Relaxed structures from a DFT study of N at the asymmetric 104° grain boundary (2 -3 5)/(-1 0 -1) in MnP-type NiSi

They can include metastable forms and reference structures, such as a clean host or a free molecule. Learned potentials proposed many of the starting structures, and made any amorphous part.

A form of the boundary (N8Ni160Si160), relaxed in r2SCAN:
328
Lattice="8.2657 0 0.0009 -1.4951 15.2944 -0.0175 -1.7374 7.2856 30.8964" pbc="T T T"
Si 2.774 13.971 0.048
Si 3.795 9.48 0.31
Ni 6.94 11.53 0.361
Ni 2.85 11.595 0.377
Si -0.265 15.277 0.503
Ni 0.693 13.182 0.621
Ni 4.874 13.262 0.661
Si 1.894 3.721 0.822
Si 0.902 8.206 0.804
Ni 0.96 5.832 0.9
Ni 5.052 5.787 0.881
Si 0.805 10.82 0.899
Si 7.345 2.393 1.347
Ni 7.122 7.415 1.293
Ni 3.022 7.481 1.281
Si 7.158 5.031 1.408
Si 6.211 9.535 1.396
Ni 1.774 15.253 1.698
Ni 5.948 15.328 1.719
Ni 5.274 1.637 1.891
Ni 1.22 1.703 1.918
Si 4.337 3.75 1.889
Si -1.345 13.223 1.876
Si 4.109 11.917 2.38
Si 3.9 14.587 2.386
Si 5.099 7.435 2.485
Ni 0.006 9.504 2.603
Ni 4.199 9.548 2.611
Si 1.095 13.203 2.865
Si 2.191 6.193 2.965
Ni 2.056 11.134 2.959
Ni 6.219 11.2 2.966
Si 3.251 1.676 3.129
Ni 6.382 3.674 3.107
Ni 2.308 3.818 3.074
Si 2.155 8.802 3.15
Ni 0.123 5.433 3.396
Ni 4.313 5.427 3.423
Si 0.271 3.1 3.524
Si -0.764 7.539 3.612
Si -1.089 15.554 3.609
Si 5.584 1.653 4.15
Ni 3.145 13.22 4.078
Si 0.026 11.142 4.18
Ni -0.92 13.244 4.169
Ni 1.089 14.916 4.257
Ni 5.147 14.855 4.442
Si 6.341 5.364 4.622
Si 5.422 9.885 4.716
Si 5.221 12.486 4.702
Ni 1.32 7.476 4.783
Ni 5.495 7.52 4.772
Ni 7.656 1.841 5.074
Si 3.483 4.057 5.101
Si 3.424 6.724 5.214
Ni -0.733 9.139 5.272
Ni 3.368 9.076 5.295
Si 2.412 11.24 5.323
Ni 3.603 1.699 5.389
Ni 5.597 3.398 5.63
Si 0.014 16.433 5.572
Ni 1.396 3.365 5.65
Si 0.395 5.429 5.701
Si 2.826 14.644 5.822
Si 0.335 13.64 6.176
Ni 4.251 16.25 6.434
Si 1.387 9.132 6.538
Ni 4.449 11.073 6.455
Ni 0.344 11.215 6.465
Ni 6.54 12.622 6.564
Si 5.991 14.795 6.628
Si 7.634 3.222 6.84
Ni 2.449 5.351 6.784
N -0.48 15.277 6.806
Ni 6.664 5.388 6.888
Si 6.794 7.725 6.94
Ni 4.656 7.008 7.149
Ni 2.286 12.856 7.113
Ni 0.708 7.069 7.209
Si 6.577 10.293 7.185
Si 4.53 4.626 7.304
Si 2.35 16.974 7.625
Si 4.04 9.227 7.893
Si 1.633 3.573 8.085
Ni 5.81 2.871 8.183
Si 5.095 12.349 8.205
Si 2.844 6.801 8.455
Si -0.392 15.748 8.499
Si 1.18 10.977 8.59
Si 4.968 16.06 8.564
N 1.429 15.76 8.701
Ni 6.104 8.707 8.937
Ni 3.337 11.312 8.945
Ni 6.29 14.114 8.892
Si 2.421 14.209 8.941
Ni -0.142 2.451 8.996
Ni 2.006 8.873 8.954
Ni -0.88 11.679 8.959
Ni 3.591 3.331 9.07
Si 7.097 4.646 9.099
Si -0.058 7.783 9.145
Ni 0.932 5.552 9.214
Ni 4.958 5.592 9.307
N 3.922 15.018 9.5
Ni 1.465 12.677 10.347
Si 1.131 16.701 10.316
Ni 0.115 9.66 10.432
Ni 4.179 9.524 10.464
Ni 5.453 12.406 10.475
Ni 1.596 3.436 10.61
Ni 5.663 3.519 10.594
Ni 7.067 6.478 10.588
Si 6.296 10.373 10.615
Si -0.599 13.512 10.572
Ni -1.184 15.832 10.563
Ni 2.876 6.696 10.679
Si 5.037 7.445 10.701
Si 3.605 4.553 10.895
Si 4.983 14.618 10.865
Si 3.4 11.715 11.188
Si 2.092 8.797 11.29
Si -2.109 17.862 11.303
Si 0.847 5.635 11.428
N 2.333 15.961 11.379
Si 2.279 14.187 11.896
Si 1.058 11.074 12.014
Si 3.619 17.095 11.993
Si 6.612 4.865 12.121
Si -0.267 7.978 12.05
Si 5.13 9.236 12.616
Si 6.416 12.251 12.556
Ni 4.332 13.337 12.663
Si -0.531 15.326 12.676
Ni 5.542 16.035 12.677
Si 2.371 3.069 12.77
Si 3.829 6.209 12.778
Ni -1.009 10.101 12.791
Ni 0.265 13.18 12.763
Ni 0.337 3.976 12.929
Ni 4.511 3.957 12.888
Ni 5.953 7.079 12.862
Ni 1.749 7.151 12.934
Ni 3.072 10.153 12.874
Ni 1.505 16.236 13.105
Ni 2.483 4.905 14.249
Ni 5.202 11.028 14.232
Ni -1.829 13.999 14.188
Ni 2.288 14.022 14.234
Ni -0.277 8.011 14.338
Ni 3.92 8.052 14.253
Ni 1.008 11.06 14.294
Ni -0.456 17.083 14.296
Ni 3.678 17.126 14.291
Ni 6.556 4.92 14.355
Si 3.143 11.927 14.413
Si 4.373 14.949 14.426
Si 5.771 17.996 14.416
Si 0.428 5.818 14.478
Si 1.839 8.923 14.519
Si 0.2 13.147 15.035
Si 4.502 3.985 15.127
Si 5.937 7.133 15.114
Si -1.038 10.135 15.064
Si 1.601 16.174 15.236
Si 3.435 6.371 15.669
Si 6.075 12.41 15.84
Si -0.9 15.412 15.791
Si 0.535 18.56 15.778
Si 4.837 9.398 15.87
Si 3.198 13.622 16.386
Si 4.608 16.727 16.427
Si -0.734 4.549 16.488
Si 0.664 7.596 16.479
Si 1.894 10.618 16.492
Ni -1.52 17.625 16.55
Ni 1.358 5.419 16.614
Ni 5.493 5.462 16.609
Ni 4.028 11.485 16.611
Ni 5.314 14.534 16.567
Ni 2.749 8.523 16.671
Ni 6.865 8.546 16.717
Ni -0.165 11.517 16.673
Ni 1.117 14.493 16.652
Ni 2.553 17.64 16.656
Ni 3.532 6.309 17.8
Ni 1.965 12.392 18.031
Ni 3.288 15.394 17.971
Ni -0.917 15.466 18.043
Ni 0.526 18.588 18.017
Ni 4.7 18.569 17.975
Ni 4.771 9.365 18.142
Ni 6.045 12.444 18.114
Si 1.207 16.336 18.127
Si 2.666 19.475 18.135
Ni -0.506 6.51 18.228
Si 5.567 7.219 18.229
Ni 0.704 9.208 18.242
Si -1.379 10.294 18.349
Si -0.094 13.309 18.289
Si -1.576 17.68 18.784
Si 1.418 5.45 18.912
Si 3.979 11.471 18.89
Si 5.304 14.567 18.854
Si 2.758 8.358 19.009
N 2.704 6.584 19.525
Si 4.189 16.91 19.477
Si 7.145 4.683 19.602
Si 2.945 13.748 19.615
Si 1.636 10.83 19.717
Si 0.054 7.927 20.039
Si 1.432 17.992 20.01
Si 0 15.1 20.204
Ni 2.16 15.849 20.226
Ni 6.221 6.713 20.342
Si 5.636 9.033 20.333
Si -1.26 12.172 20.29
Ni -2.03 16.067 20.316
Ni -0.627 19.026 20.311
Ni 3.441 19.109 20.295
Ni -0.417 10.139 20.43
Ni 0.857 13.021 20.441
Ni 4.922 12.885 20.473
Si 3.906 5.844 20.589
Ni 3.572 9.868 20.557
N 1.114 7.527 21.405
Ni 0.078 16.953 21.597
Ni 4.104 16.993 21.691
Si 5.095 14.762 21.76
Si -2.06 17.899 21.806
Ni 1.445 19.214 21.834
Ni 5.917 10.866 21.946
Ni 5.179 20.094 21.909
Si 2.616 8.336 21.964
Ni -1.253 8.43 22.013
Ni 1.7 11.233 21.959
Ni 3.031 13.672 21.95
Ni -1.067 13.838 21.968
N 3.608 6.785 22.204
Si 0.069 6.485 22.34
Si 3.857 11.568 22.315
Si 5.429 6.797 22.406
Si 2.192 15.743 22.45
Si -0.059 10.196 22.7
Ni -0.773 19.674 22.721
Si 3.403 18.972 22.82
Si 0.996 13.318 23.012
Si 2.687 5.571 23.28
Si 0.507 17.919 23.601
Si -1.54 12.252 23.72
Ni 4.329 15.476 23.696
Ni 2.751 9.689 23.792
Ni 0.38 15.537 23.756
Si -1.758 14.82 23.965
Ni -1.628 17.157 24.017
N 5.517 7.268 24.099
Ni 2.588 17.194 24.121
Si -2.598 19.323 24.065
Si -0.954 7.75 24.277
Ni -1.503 9.923 24.34
Ni 4.692 11.33 24.439
Ni 0.588 11.472 24.45
Si 3.65 13.413 24.366
Ni 0.785 6.295 24.47
Si 4.702 8.905 24.729
Si 2.21 7.901 25.083
Si 4.641 17.116 25.204
Si 5.023 6.112 25.333
Ni -0.561 19.147 25.275
Ni 3.641 19.18 25.255
Ni 1.434 20.846 25.516
Si 2.624 11.305 25.582
Ni 5.77 13.406 25.633
Ni 1.668 13.469 25.61
Si 1.613 15.821 25.691
Si 1.554 18.488 25.804
Ni -2.62 20.704 25.83
Ni -0.459 15.025 26.133
Ni 3.717 15.069 26.122
Si -0.185 10.059 26.202
Si -0.386 12.66 26.189
Si -1.305 17.181 26.283
Ni -0.11 7.69 26.463
Ni 3.948 7.629 26.648
Ni 5.957 9.301 26.736
Si 5.01 11.403 26.725
Ni 1.891 9.325 26.827
Si -0.547 20.892 26.755
Si 6.126 6.991 27.296
Si 5.801 15.006 27.293
Si 4.766 19.445 27.381
Ni 0.724 17.118 27.481
Ni 4.913 17.112 27.509
Si 2.881 13.743 27.755
Ni 2.729 18.727 27.831
Ni -1.346 18.871 27.798
Si 1.786 20.869 27.776
Ni -1.183 11.345 27.939
Ni 2.981 11.411 27.946
Si 2.846 16.352 27.94
Si 3.942 9.342 28.04
Ni 0.837 12.997 28.294
Ni 5.031 13.041 28.302
Si -0.063 15.11 28.42
Si 1.137 7.958 28.519
Si 0.927 10.628 28.524
Si 6.382 9.321 29.029
Si 0.7 18.795 29.016
Ni 3.817 20.842 28.987
Ni -0.237 20.908 29.014
Ni -0.911 7.217 29.186
Ni 3.262 7.292 29.207
Si -1.174 13.01 29.509
Si -2.121 17.514 29.497
Ni -2.086 15.13 29.611
Ni 2.014 15.064 29.624
Si -2.308 20.152 29.558
Si 4.231 11.725 30.006
Ni 4.076 16.713 30.004
Ni -0.015 16.758 30.023
Si 4.135 14.339 30.1
Si 3.143 18.824 30.083
Ni 0.162 9.283 30.244
Ni 4.344 9.363 30.283
Si 5.301 7.268 30.402
Ni 2.187 10.95 30.528
Ni -1.903 11.015 30.544
Si 1.241 13.065 30.595
Si 2.263 8.574 30.857

A form of the boundary (N8Ni160Si160), relaxed in r2SCAN:
328
Lattice="8.2657 0 0.0051 -1.4951 15.2944 -0.0039 -1.5894 6.952 30.7273" pbc="T T T"
Si 2.782 13.975 0.048
Si 3.819 9.488 0.338
Ni 2.874 11.605 0.43
Ni 6.956 11.553 0.393
Si -0.258 15.288 0.496
Ni 0.713 13.204 0.648
Ni 4.876 13.277 0.699
Si 1.873 3.712 0.773
Ni 5.023 5.782 0.83
Si 0.891 8.22 0.826
Ni 0.936 5.832 0.859
Si 0.821 10.84 0.919
Si 7.328 2.379 1.33
Si 7.127 5.02 1.349
Ni 7.115 7.418 1.262
Ni 3.005 7.486 1.252
Si 6.218 9.553 1.421
Ni 1.783 15.262 1.735
Ni 5.966 15.337 1.747
Si 4.318 3.716 1.828
Ni 5.257 1.619 1.918
Ni 1.217 1.709 1.922
Si -1.326 13.254 1.891
Si 5.089 7.43 2.424
Si 4.104 11.939 2.434
Si 3.911 14.593 2.433
Ni 0.002 9.526 2.609
Ni 4.202 9.542 2.639
Si 2.16 6.176 2.897
Si 1.108 13.257 2.913
Ni 6.361 3.677 3.05
Ni 2.284 3.814 3.015
Ni 2.044 11.153 2.972
Ni 6.223 11.23 2.976
Si 3.228 1.677 3.2
Si 2.145 8.797 3.158
Ni 0.08 5.44 3.317
Ni 4.293 5.409 3.331
Si 0.255 3.122 3.514
Si -0.761 7.545 3.565
Si -1.06 15.633 3.682
Si 5.576 1.677 4.193
Si 0.005 11.162 4.202
Ni 3.144 13.234 4.169
Ni -0.938 13.302 4.175
Ni 1.075 14.933 4.417
Si 6.3 5.389 4.538
Ni 5.157 14.897 4.497
Ni 5.494 7.551 4.688
Si 5.447 9.903 4.698
Si 5.246 12.511 4.744
Ni 1.309 7.416 4.759
Si 3.425 4.052 5.018
Si 3.439 6.752 5.031
Ni 7.656 1.904 5.071
Ni -0.735 9.102 5.244
Ni 3.404 9.06 5.289
Si 2.402 11.148 5.277
Ni 3.64 1.734 5.487
Ni 5.542 3.479 5.572
Si 0.285 5.401 5.626
Ni 1.363 3.414 5.679
Si 3.026 14.846 5.772
Si 0.02 16.51 5.757
Si 0.387 13.378 6.068
Ni 4.465 11.074 6.449
Si 1.404 9.059 6.52
Ni 0.318 11.086 6.498
Ni 2.376 5.522 6.552
Ni 4.375 16.55 6.596
Ni 6.504 12.653 6.673
Si 6.005 14.9 6.7
Ni 6.562 5.379 6.825
Ni 2.498 12.818 6.8
Si 7.462 3.164 6.947
Si 6.717 7.7 6.889
Ni 4.556 7.072 6.999
N -0.689 15.666 7.048
Ni 0.599 7.044 7.137
Si 6.539 10.252 7.12
Si 4.421 4.661 7.212
Si 1.781 3.762 7.947
Si 4.007 9.215 7.857
Ni 3.862 14.678 7.926
Si 4.699 12.546 8.138
Si 2.667 17.043 8.12
N 3.561 3.444 8.278
Ni 0.297 12.982 8.301
Si 2.819 6.746 8.383
Si -0.065 15.173 8.573
Si 0.854 10.744 8.682
Si 5.309 16.484 8.762
Ni 6.039 8.637 8.897
Ni 1.989 8.804 8.902
Ni 6.048 14.098 8.93
Si 7.13 4.82 8.966
Ni 3.155 11.177 8.962
Si 2.384 13.464 9.017
N 1.344 16.185 8.99
Ni 0.004 2.912 9.087
Ni 5.151 5.849 9.079
Si -0.093 7.731 9.064
Ni 0.985 5.543 9.178
N 3.822 17.1 9.518
Si 3.798 4.201 10.007
Ni 2.867 15.428 10.248
Ni 1.269 12.19 10.445
Ni 5.357 12.271 10.444
Si -0.771 13.218 10.413
Ni -1.362 15.802 10.394
Ni 5.879 3.502 10.485
Ni 0.105 9.471 10.482
Ni 4.189 9.451 10.457
Si 0.66 16.802 10.534
Ni 2.962 6.303 10.597
Ni 7.12 6.507 10.592
Si 6.306 10.276 10.566
Ni 1.74 3.685 10.691
Si 5.007 7.353 10.752
Si 4.876 14.559 10.947
Si 2.179 8.507 11.201
Si 3.347 11.495 11.229
Si -0.391 2.603 11.319
Si 0.836 5.65 11.425
Si 2.32 13.857 11.763
Si 3.764 17.02 11.788
Si 6.694 4.822 12.099
Si -0.18 7.865 12.133
Si 1.018 10.754 12.112
Si -0.421 15.199 12.389
Si 6.395 12.05 12.515
Si 5.12 9.054 12.611
Ni 0.24 13.015 12.597
Ni 1.709 16.102 12.557
Ni 5.721 16.075 12.622
Si 2.576 3.032 12.658
Si 3.927 6.015 12.699
Ni 4.347 13.035 12.674
Ni 4.682 3.853 12.831
Ni -1.034 9.912 12.816
Ni 0.482 3.948 12.925
Ni 1.863 6.996 12.93
Ni 6.005 6.965 12.883
Ni 3.053 9.88 12.866
Ni -1.708 13.904 14
Ni -0.334 16.966 14.039
Ni 2.368 13.924 14.053
Ni 3.745 16.964 14.09
Ni 2.626 4.812 14.241
Ni 5.227 10.797 14.187
Si 4.495 14.817 14.225
Ni 6.695 4.815 14.345
Ni 3.95 7.805 14.303
Ni 1.047 10.839 14.31
Si 3.166 11.753 14.3
Si 5.848 17.884 14.276
Ni -0.251 7.849 14.388
Si 0.559 5.7 14.52
Si 1.883 8.698 14.553
Si 0.319 13.027 14.865
Si 1.674 16.073 14.851
Si 4.628 3.847 15.065
Si -1.009 9.956 15.093
Si 5.963 6.926 15.152
Si 6.209 12.285 15.637
Si -0.763 15.314 15.578
Si 0.572 18.394 15.665
Si 3.526 6.168 15.879
Si 4.881 9.214 15.865
Si 3.317 13.542 16.177
Si 4.641 16.541 16.21
Ni 5.452 14.391 16.342
Si 2.034 10.487 16.429
Ni 4.153 11.402 16.42
Ni 1.25 14.435 16.427
Ni -1.495 17.426 16.385
Si -0.648 4.357 16.454
Si 0.706 7.423 16.504
Ni -0.027 11.444 16.542
Ni 2.574 17.429 16.488
Ni 1.455 5.276 16.64
Ni 5.534 5.275 16.691
Ni 2.832 8.316 16.677
Ni 6.908 8.336 16.73
Ni 3.337 15.245 17.8
Ni -0.805 15.275 17.847
Ni 4.719 18.292 17.804
Ni 6.234 12.329 17.914
Ni 2.147 12.36 17.864
Ni 0.518 18.387 17.899
Si 1.273 16.226 18.03
Ni -0.521 6.166 18.107
Ni 0.853 9.206 18.055
Ni 4.96 9.225 18.133
Si 0.08 13.186 18.119
Si 2.624 19.209 18.072
Ni 3.491 6.139 18.172
Si -1.195 10.191 18.214
Si 5.621 7.041 18.341
Si 4.182 11.486 18.618
Si 5.38 14.375 18.596
Si -1.494 17.418 18.631
Si 1.436 5.22 18.942
Si 2.88 8.383 18.967
Si 4.364 16.591 19.305
Si 5.591 19.637 19.41
Si 1.853 10.745 19.501
Si 3.021 13.734 19.528
Si 0.324 7.682 19.783
Si 0.193 14.887 19.978
Ni 3.46 18.556 20.039
Ni -1.92 15.734 20.138
Ni 2.238 15.938 20.133
Si 4.54 5.438 20.196
Si -1.106 11.964 20.164
Ni 5.095 12.77 20.247
Ni -0.679 18.739 20.244
Ni 6.562 6.439 20.336
Si 5.971 9.022 20.316
Ni -0.157 9.97 20.285
Ni 3.931 10.05 20.285
Ni 1.011 12.79 20.272
Ni 2.333 6.813 20.482
Si 1.402 18.039 20.723
N 1.378 5.14 21.212
Ni 4.216 16.698 21.552
Ni 5.196 19.328 21.642
N 3.856 6.055 21.74
Si 2.816 8.777 21.713
Si 5.293 14.51 21.665
Ni 0.049 16.391 21.65
Ni -0.848 8.143 21.799
Ni 2.045 11.063 21.768
Ni 3.211 13.436 21.828
Ni -0.839 13.604 21.833
Si -1.929 17.42 21.764
Si -0.109 5.756 21.968
Si 4.346 11.496 22.047
Si 5.265 7.067 22.157
Si 2.381 15.495 22.346
Ni 4.904 9.258 22.429
N 1.639 18.796 22.452
Si 2.533 5.198 22.61
Si 0.501 9.695 22.591
Ni 1.338 7.562 22.803
Si 3.419 18.479 22.782
Si 1.193 13.025 22.872
Si 0.779 17.579 23.518
Si -1.338 11.989 23.61
Ni 4.601 15.196 23.593
N 5.889 6.574 23.682
Ni 0.644 15.168 23.731
Si -1.517 14.54 23.841
Si -2.262 19.077 23.782
Ni 2.702 9.423 23.929
Ni -1.362 16.861 23.905
Si -0.805 7.34 24.03
Ni 0.825 5.69 24.133
Ni -1.304 9.587 24.056
Ni 4.882 11.154 24.231
Si 3.796 13.181 24.21
Ni 2.824 16.718 24.178
Ni 0.735 11.167 24.281
Si 4.813 8.862 24.662
Si 5.18 5.731 24.972
Si 2.174 7.395 24.958
Si 4.915 16.839 25.104
Ni 3.837 18.827 25.051
Ni -0.342 18.762 25.158
Ni 1.56 20.507 25.243
Ni 1.796 13.181 25.44
Si 2.798 11.092 25.452
Ni 5.935 13.138 25.486
Si 1.761 15.488 25.699
Si 1.775 18.189 25.711
Ni -2.456 20.337 25.659
Si -0.046 9.73 25.985
Si -0.247 12.337 26.031
Ni -0.294 14.689 26.042
Ni 3.891 14.825 25.971
Ni 0.043 7.344 26.233
Si -1.1 16.852 26.192
Ni 4.125 7.308 26.313
Si 5.196 11.079 26.528
Si -0.376 20.563 26.537
Ni 6.138 8.939 26.555
Ni 2.056 9.006 26.56
Si 6.26 6.607 27.048
Si 5.961 14.696 27.164
Si 4.945 19.119 27.216
Ni 0.907 16.832 27.399
Ni 5.12 16.8 27.413
Si 1.972 20.563 27.529
Si 3.055 13.443 27.572
Ni 2.916 18.427 27.715
Ni -1.161 18.564 27.68
Si 4.092 8.983 27.817
Ni -1.023 11.01 27.753
Ni 3.156 11.088 27.758
Si 3.04 16.065 27.832
Ni 0.998 12.699 28.09
Ni 5.198 12.714 28.121
Si 1.289 7.648 28.296
Si 1.096 10.302 28.296
Si 0.111 14.81 28.306
Si 6.526 8.987 28.839
Ni 3.983 20.531 28.808
Ni -0.057 20.622 28.812
Si 0.882 18.524 28.902
Ni -0.766 6.904 28.983
Ni 3.417 6.979 28.994
Si -1.018 12.687 29.309
Si -1.927 17.22 29.38
Si -2.128 19.862 29.4
Ni -1.915 14.822 29.468
Ni 2.195 14.755 29.477
Si 4.379 11.4 29.81
Si 4.309 14.02 29.903
Ni 4.264 16.409 29.87
Ni 0.178 16.458 29.9
Ni 0.324 8.963 30.031
Si 3.327 18.529 29.957
Ni 4.487 9.037 30.082
Si 5.458 6.952 30.234
Ni 2.326 10.636 30.3
Ni -1.756 10.688 30.336
Si 1.381 12.753 30.391
Si 2.418 8.265 30.682
